Relaxed structures: Hf3PAs

In Hf3PAs, a fraction x of the Hf atoms was replaced by Zr. Every composition used one cell of 10 atoms with 6 of these sites, and the atoms and the lattice relaxed.

Hf5ZrP2As2 (Amm2), relaxed in PBEsol:
{"group": "Amm2", "cell": {"a": 8.965, "b": 3.52, "c": 12.092}, "sites": [["As", "4c", 0.248, 0, 0.0002], ["Hf", "2a", 0, 0, 0.9092], ["Hf", "4c", 0.1818, 0, 0.6543], ["Hf", "4c", 0.3172, 0, 0.3462], ["P", "2a", 0, 0, 0.2561], ["P", "2b", 0.5, 0, 0.745], ["Zr", "2b", 0.5, 0, 0.0884]]}

Hf5ZrP2As2 (Amm2), relaxed in HISS:
{"group": "Amm2", "cell": {"a": 9.001, "b": 3.539, "c": 12.15}, "sites": [["As", "4c", 0.2487, 0, 0.0001], ["Hf", "2a", 0, 0, 0.9124], ["Hf", "4c", 0.1809, 0, 0.654], ["Hf", "4c", 0.3178, 0, 0.3461], ["P", "2a", 0, 0, 0.2587], ["P", "2b", 0.5, 0, 0.7426], ["Zr", "2b", 0.5, 0, 0.0859]]}

Hf5ZrP2As2 (Amm2), relaxed in HSE06:
{"group": "Amm2", "cell": {"a": 9.03, "b": 3.546, "c": 12.179}, "sites": [["As", "4c", 0.2489, 0, 0.0001], ["Hf", "2a", 0, 0, 0.9122], ["Hf", "4c", 0.1809, 0, 0.6539], ["Hf", "4c", 0.318, 0, 0.3461], ["P", "2a", 0, 0, 0.2584], ["P", "2b", 0.5, 0, 0.7428], ["Zr", "2b", 0.5, 0, 0.0865]]}

Hf3Zr3P2As2 (Cm), relaxed in PBEsol:
{"group": "Cm", "cell": {"a": 12.112, "b": 3.553, "c": 8.968, "beta": 90.03}, "sites": [["As", "2a", 0.0016, 0, 0.5004], ["As", "2a", 0.498, 0.5, 0.9965], ["Hf", "2a", 0.0917, 0, 0.7499], ["Hf", "2a", 0.154, 0.5, 0.4332], ["Hf", "2a", 0.3455, 0, 0.9321], ["P", "2a", 0.2432, 0.5, 0.7515], ["P", "2a", 0.2558, 0, 0.2522], ["Zr", "2a", 0.1517, 0.5, 0.0668], ["Zr", "2a", 0.3479, 0, 0.5677], ["Zr", "2a", 0.4107, 0.5, 0.2498]]}

Hf3Zr3P2As2 (Cm), relaxed in HISS:
{"group": "Cm", "cell": {"a": 12.181, "b": 3.566, "c": 9.007, "beta": 90.04}, "sites": [["As", "2a", 0.0014, 0, 0.5009], ["As", "2a", 0.4983, 0.5, 0.9977], ["Hf", "2a", 0.0884, 0, 0.7505], ["Hf", "2a", 0.1536, 0.5, 0.4316], ["Hf", "2a", 0.3461, 0, 0.9304], ["P", "2a", 0.2407, 0.5, 0.7512], ["P", "2a", 0.2581, 0, 0.2523], ["Zr", "2a", 0.1523, 0.5, 0.0672], ["Zr", "2a", 0.3474, 0, 0.5678], ["Zr", "2a", 0.4136, 0.5, 0.2503]]}

Hf3Zr3P2As2 (Cm), relaxed in HSE06:
{"group": "Cm", "cell": {"a": 12.197, "b": 3.572, "c": 9.035, "beta": 90.03}, "sites": [["As", "2a", 0.0012, 0, 0.5007], ["As", "2a", 0.4985, 0.5, 0.998], ["Hf", "2a", 0.0887, 0, 0.7504], ["Hf", "2a", 0.1537, 0.5, 0.4316], ["Hf", "2a", 0.3461, 0, 0.9305], ["P", "2a", 0.2411, 0.5, 0.7512], ["P", "2a", 0.2578, 0, 0.2521], ["Zr", "2a", 0.1523, 0.5, 0.0672], ["Zr", "2a", 0.3475, 0, 0.568], ["Zr", "2a", 0.413, 0.5, 0.2502]]}

HfZr5P2As2 (Cm), relaxed in PBEsol:
{"group": "Cm", "cell": {"a": 12.13, "b": 3.572, "c": 9.017, "beta": 90.25}, "sites": [["As", "2a", 0.0015, 0, 0.9987], ["As", "2a", 0.4996, 0.5, 0.4997], ["Hf", "2a", 0.1534, 0.5, 0.9338], ["P", "2a", 0.2437, 0.5, 0.2462], ["P", "2a", 0.255, 0, 0.7553], ["Zr", "2a", 0.0906, 0, 0.2501], ["Zr", "2a", 0.1513, 0.5, 0.5697], ["Zr", "2a", 0.3475, 0, 0.4313], ["Zr", "2a", 0.348, 0, 0.0653], ["Zr", "2a", 0.4093, 0.5, 0.7498]]}

HfZr5P2As2 (Cm), relaxed in HISS:
{"group": "Cm", "cell": {"a": 12.197, "b": 3.584, "c": 9.046, "beta": 90.27}, "sites": [["As", "2a", 0.0015, 0, 0.9993], ["As", "2a", 0.4994, 0.5, 0.4998], ["Hf", "2a", 0.1533, 0.5, 0.9327], ["P", "2a", 0.2414, 0.5, 0.2458], ["P", "2a", 0.2574, 0, 0.7554], ["Zr", "2a", 0.0881, 0, 0.2505], ["Zr", "2a", 0.1514, 0.5, 0.5701], ["Zr", "2a", 0.3474, 0, 0.4304], ["Zr", "2a", 0.3478, 0, 0.066], ["Zr", "2a", 0.4123, 0.5, 0.7501]]}

HfZr5P2As2 (Cm), relaxed in HSE06:
{"group": "Cm", "cell": {"a": 12.212, "b": 3.589, "c": 9.066, "beta": 90.22}, "sites": [["As", "2a", 0.0012, 0, 0.9995], ["As", "2a", 0.4996, 0.5, 0.4997], ["Hf", "2a", 0.1532, 0.5, 0.9324], ["P", "2a", 0.2419, 0.5, 0.2468], ["P", "2a", 0.2571, 0, 0.7546], ["Zr", "2a", 0.0886, 0, 0.2503], ["Zr", "2a", 0.1515, 0.5, 0.5698], ["Zr", "2a", 0.3475, 0, 0.4307], ["Zr", "2a", 0.3476, 0, 0.0662], ["Zr", "2a", 0.4119, 0.5, 0.7501]]}

Zr3PAs (Cmcm), relaxed in PBEsol:
{"group": "Cmcm", "cell": {"a": 3.587, "b": 12.146, "c": 9.016}, "sites": [["As", "4a", 0, 0, 0], ["P", "4c", 0, 0.2562, 0.25], ["Zr", "4c", 0, 0.091, 0.75], ["Zr", "8f", 0, 0.348, 0.5671]]}

Zr3PAs (Cmcm), relaxed in HISS:
{"group": "Cmcm", "cell": {"a": 3.597, "b": 12.222, "c": 9.039}, "sites": [["As", "4a", 0, 0, 0], ["P", "4c", 0, 0.2585, 0.25], ["Zr", "4c", 0, 0.0882, 0.75], ["Zr", "8f", 0, 0.3479, 0.568]]}

Zr3PAs (Cmcm), relaxed in HSE06:
{"group": "Cmcm", "cell": {"a": 3.601, "b": 12.229, "c": 9.063}, "sites": [["As", "4a", 0, 0, 0], ["P", "4c", 0, 0.258, 0.25], ["Zr", "4c", 0, 0.0887, 0.75], ["Zr", "8f", 0, 0.3479, 0.568]]}
